Relaxed structures from a DFT study of the Σ11 (554)/(-1-18)[1-10] asymmetric tilt grain boundary in bcc Ta

They can include metastable forms and reference structures, such as a clean host or a free molecule. Learned potentials proposed many of the starting structures, and made any amorphous part.

One form of the boundary (Ta64), relaxed in r2SCAN:
64
Lattice="4.6737 0 0 2.3369 9.4924 -0.008 0 -2.6929 26.3603" pbc="T T T"
Ta 2.337 6.812 0.17
Ta 2.337 1.255 0.656
Ta 4.674 5.338 0.987
Ta 4.674 -0.13 1.459
Ta 2.337 3.879 1.777
Ta 4.674 7.949 2.224
Ta 4.674 2.393 2.698
Ta 2.337 6.529 2.949
Ta 2.337 0.914 3.572
Ta 4.674 5.089 3.813
Ta 4.674 -0.444 4.387
Ta 2.337 3.537 4.42
Ta 4.674 7.715 5.193
Ta 4.674 2.07 5.642
Ta 2.337 6.038 5.583
Ta 2.337 0.569 6.834
Ta 4.674 5.348 6.886
Ta 2.337 3.312 6.969
Ta 2.337 8.149 7.195
Ta 4.674 3.014 8.321
Ta 2.337 5.468 8.614
Ta 4.674 7.727 8.776
Ta 4.674 0.469 9.203
Ta 2.337 2.754 9.82
Ta 4.674 5.178 10.191
Ta 2.337 7.494 10.444
Ta 2.337 0.176 10.912
Ta 4.674 2.498 11.372
Ta 2.337 4.875 11.785
Ta 4.674 7.163 12.14
Ta 4.674 -0.084 12.55
Ta 2.337 2.203 12.947
Ta 4.674 4.574 13.411
Ta 2.337 6.861 13.808
Ta 2.337 -0.386 14.218
Ta 4.674 1.902 14.573
Ta 2.337 4.279 14.986
Ta 4.674 6.601 15.446
Ta 4.674 -0.716 15.914
Ta 2.337 1.6 16.168
Ta 4.674 4.024 16.538
Ta 2.337 6.309 17.155
Ta 2.337 -0.949 17.582
Ta 4.674 1.31 17.744
Ta 2.337 3.763 18.037
Ta 4.674 -1.372 19.163
Ta 4.674 3.465 19.389
Ta 2.337 1.43 19.472
Ta 4.674 6.209 19.524
Ta 2.337 4.708 20.716
Ta 4.674 0.739 20.775
Ta 2.337 -0.937 21.165
Ta 4.674 3.241 21.938
Ta 2.337 7.221 21.971
Ta 2.337 1.689 22.545
Ta 4.674 5.863 22.786
Ta 4.674 0.248 23.409
Ta 2.337 4.384 23.66
Ta 2.337 -1.172 24.134
Ta 4.674 2.898 24.581
Ta 2.337 6.907 24.899
Ta 2.337 1.439 25.371
Ta 4.674 5.523 25.702
Ta 4.674 -0.034 26.188

One form of the boundary (Ta64), relaxed in r2SCAN:
64
Lattice="4.6737 0 0 2.3369 9.4924 -0.0064 0 -2.2064 26.2736" pbc="T T T"
Ta 2.337 0 0
Ta 4.674 4.049 0.385
Ta 2.337 7.988 0.933
Ta 2.337 2.619 1.115
Ta 4.674 6.559 1.735
Ta 4.674 1.171 1.862
Ta 2.337 5.152 2.503
Ta 4.674 9.143 2.79
Ta 4.674 3.736 3.218
Ta 2.337 2.313 3.934
Ta 2.337 7.643 3.937
Ta 4.674 0.895 4.501
Ta 4.674 6.166 4.648
Ta 2.337 4.803 5.454
Ta 4.674 8.807 5.522
Ta 4.674 3.186 5.986
Ta 4.674 0.144 6.941
Ta 2.337 2.002 6.901
Ta 4.674 5.309 7.44
Ta 2.337 6.982 7.54
Ta 2.337 -0.395 8.368
Ta 4.674 2.144 8.757
Ta 2.337 4.346 8.824
Ta 4.674 6.699 9.608
Ta 4.674 -0.59 9.917
Ta 2.337 1.812 10.289
Ta 4.674 4.113 10.614
Ta 2.337 6.323 11.124
Ta 2.337 -0.793 11.545
Ta 4.674 1.524 11.89
Ta 2.337 3.781 12.302
Ta 4.674 6.055 12.732
Ta 2.337 8.38 13.13
Ta 2.337 1.214 13.54
Ta 4.674 3.487 13.971
Ta 2.337 5.744 14.382
Ta 4.674 8.061 14.727
Ta 4.674 0.945 15.148
Ta 2.337 3.155 15.658
Ta 4.674 5.456 15.983
Ta 2.337 7.859 16.355
Ta 2.337 0.569 16.664
Ta 4.674 2.922 17.448
Ta 2.337 5.125 17.515
Ta 4.674 7.664 17.904
Ta 4.674 0.286 18.732
Ta 2.337 1.959 18.832
Ta 2.337 7.124 19.332
Ta 4.674 5.266 19.371
Ta 2.337 4.083 20.286
Ta 2.337 -1.539 20.75
Ta 4.674 2.465 20.818
Ta 2.337 1.103 21.625
Ta 2.337 6.373 21.771
Ta 4.674 -0.374 22.335
Ta 4.674 4.955 22.338
Ta 2.337 3.533 23.054
Ta 2.337 -1.875 23.482
Ta 4.674 2.116 23.769
Ta 2.337 6.097 24.411
Ta 2.337 0.709 24.537
Ta 4.674 4.649 25.157
Ta 4.674 -0.719 25.339
Ta 2.337 3.22 25.887

One form of the boundary (Ta126), relaxed in r2SCAN:
126
Lattice="9.3474 0 0.0045 2.3369 9.4924 -0.0015 4.6397 -2.8836 26.0641" pbc="T T T"
Ta 7.037 0.003 0.028
Ta 4.665 4.027 0.35
Ta 9.361 4.049 0.415
Ta 2.326 8.043 0.911
Ta 7.028 7.992 0.96
Ta 2.313 2.602 1.116
Ta 7.052 2.614 1.151
Ta 4.657 6.564 1.607
Ta 9.369 6.567 1.728
Ta 4.682 1.176 1.855
Ta 9.349 1.184 2.012
Ta 2.321 5.165 2.463
Ta 7.025 5.159 2.496
Ta 4.671 9.173 2.699
Ta 9.367 9.144 2.802
Ta 4.674 3.659 3.187
Ta 9.357 3.749 3.306
Ta 2.381 2.258 3.916
Ta 6.972 2.293 3.939
Ta 11.663 7.791 3.94
Ta 7.009 7.573 4.132
Ta 4.582 6.122 4.283
Ta 4.69 0.89 4.526
Ta 9.399 6.163 4.67
Ta 9.35 1.605 5.1
Ta 4.622 8.86 5.338
Ta 2.335 4.617 5.4
Ta 7.003 4.702 5.425
Ta 9.366 8.846 5.514
Ta 4.679 3.319 6.13
Ta 4.867 6.306 6.802
Ta 9.402 -0.313 6.881
Ta 4.598 -0.131 6.915
Ta 2.343 1.901 6.87
Ta 7.008 1.927 6.853
Ta 9.372 4.249 7.084
Ta 7.825 6.71 7.185
Ta 11.105 6.622 7.258
Ta 2.318 -0.625 8.315
Ta 7.019 -0.585 8.371
Ta 9.341 1.797 8.57
Ta 6.85 4.22 8.599
Ta 4.698 1.86 8.699
Ta 11.814 4.133 8.683
Ta 4.626 6.2 9.425
Ta 9.354 6.211 9.418
Ta 4.659 -0.953 9.821
Ta 9.348 -0.901 9.879
Ta 11.664 1.523 10.178
Ta 7.037 1.559 10.216
Ta 9.335 3.729 10.476
Ta 4.674 3.743 10.627
Ta 7.02 5.968 10.989
Ta 11.647 5.981 10.999
Ta 2.335 -1.147 11.427
Ta 6.996 -1.141 11.435
Ta 4.659 1.162 11.806
Ta 9.345 1.201 11.822
Ta 11.674 3.447 12.201
Ta 7.003 3.453 12.225
Ta 4.657 5.744 12.606
Ta 9.345 5.716 12.595
Ta 9.346 -1.438 13.033
Ta 6.99 8.04 13.028
Ta 6.991 0.886 13.466
Ta 11.679 0.858 13.455
Ta 9.334 3.149 13.836
Ta 4.663 3.155 13.86
Ta 6.992 5.401 14.239
Ta 11.677 5.439 14.255
Ta 9.34 7.743 14.626
Ta 14.001 7.749 14.634
Ta 4.69 0.621 15.062
Ta 9.316 0.633 15.072
Ta 11.662 2.859 15.434
Ta 7.002 2.873 15.585
Ta 9.3 5.043 15.845
Ta 4.673 5.079 15.883
Ta 6.988 7.502 16.182
Ta 11.677 7.555 16.24
Ta 6.982 0.391 16.643
Ta 11.71 0.402 16.636
Ta 4.522 2.468 17.378
Ta 11.639 4.742 17.362
Ta 9.486 2.382 17.462
Ta 6.995 4.805 17.491
Ta 9.317 7.187 17.69
Ta 14.018 7.226 17.746
Ta 5.231 -0.021 18.803
Ta 8.512 -0.109 18.876
Ta 6.964 2.352 18.977
Ta 11.738 6.732 19.146
Ta 9.328 4.675 19.208
Ta 13.994 4.7 19.191
Ta 6.934 6.915 19.18
Ta 11.469 0.296 19.259
Ta 11.657 3.282 19.931
Ta 6.97 -2.245 20.547
Ta 9.333 1.9 20.636
Ta 11.714 -2.259 20.723
Ta 14.002 1.985 20.661
Ta 6.987 4.997 20.961
Ta 6.938 0.439 21.391
Ta 11.647 5.712 21.535
Ta 11.755 0.48 21.778
Ta 9.328 -0.971 21.929
Ta 4.673 -1.19 22.121
Ta 9.364 4.309 22.122
Ta 13.956 4.343 22.146
Ta 6.979 2.852 22.756
Ta 11.663 2.943 22.874
Ta 6.969 -2.542 23.259
Ta 11.665 -2.571 23.362
Ta 9.311 1.443 23.565
Ta 14.016 1.437 23.598
Ta 6.988 5.418 24.049
Ta 11.654 5.425 24.206
Ta 6.967 0.035 24.333
Ta 11.679 0.037 24.454
Ta 9.284 3.987 24.91
Ta 14.023 3.999 24.945
Ta 9.309 -1.39 25.101
Ta 14.01 -1.442 25.15
Ta 6.975 2.553 25.646
Ta 11.672 2.575 25.711
Ta 9.299 6.599 26.033

One form of the boundary (Ta64), relaxed in r2SCAN:
64
Lattice="4.6737 0 0 2.3369 9.4924 0.001 -2.3369 2.1573 26.3092" pbc="T T T"
Ta 2.337 6.668 0.277
Ta 2.337 1.347 0.545
Ta 4.674 5.275 1.094
Ta 2.337 9.353 1.331
Ta 2.337 3.889 1.855
Ta 4.674 7.84 2.22
Ta 4.674 2.478 2.6
Ta 2.337 1.041 3.332
Ta 2.337 6.361 3.315
Ta 2.337 9.115 3.933
Ta 4.674 4.897 4.039
Ta 2.337 3.543 4.842
Ta 4.674 7.522 4.944
Ta 0 1.929 5.385
Ta 2.337 0.744 6.3
Ta 2.337 8.371 6.364
Ta 4.674 4.06 6.836
Ta 2.337 5.721 6.962
Ta 4.674 7.841 7.782
Ta 0 0.894 8.156
Ta 2.337 3.087 8.221
Ta 4.674 5.441 9.018
Ta 2.337 7.646 9.334
Ta 4.674 10.044 9.683
Ta 0 2.857 10.025
Ta 2.337 5.067 10.532
Ta 4.674 7.449 10.968
Ta 2.337 9.752 11.286
Ta 2.337 2.515 11.701
Ta 0 4.808 12.139
Ta 2.337 7.138 12.55
Ta 4.674 9.445 12.96
Ta 0 2.208 13.349
Ta 2.337 4.515 13.759
Ta 4.674 6.844 14.17
Ta 2.337 9.138 14.608
Ta 2.337 1.901 15.023
Ta 0 4.203 15.341
Ta 2.337 6.585 15.777
Ta 4.674 8.795 16.284
Ta 0 1.608 16.626
Ta 2.337 4.007 16.975
Ta 0 6.211 17.291
Ta 2.337 8.566 18.088
Ta 4.674 10.758 18.153
Ta 0 3.811 18.527
Ta 2.337 5.931 19.347
Ta 0 7.592 19.473
Ta 2.337 3.282 19.945
Ta 2.337 10.909 20.009
Ta 4.674 9.723 20.924
Ta 0 4.131 21.365
Ta 2.337 8.109 21.467
Ta 0 6.756 22.27
Ta 2.337 2.538 22.376
Ta 2.337 5.291 22.994
Ta 2.337 10.612 22.977
Ta 0 9.174 23.709
Ta 0 3.813 24.089
Ta 2.337 7.764 24.454
Ta 2.337 2.3 24.978
Ta 0 6.378 25.215
Ta 2.337 10.306 25.764
Ta 2.337 4.985 26.032
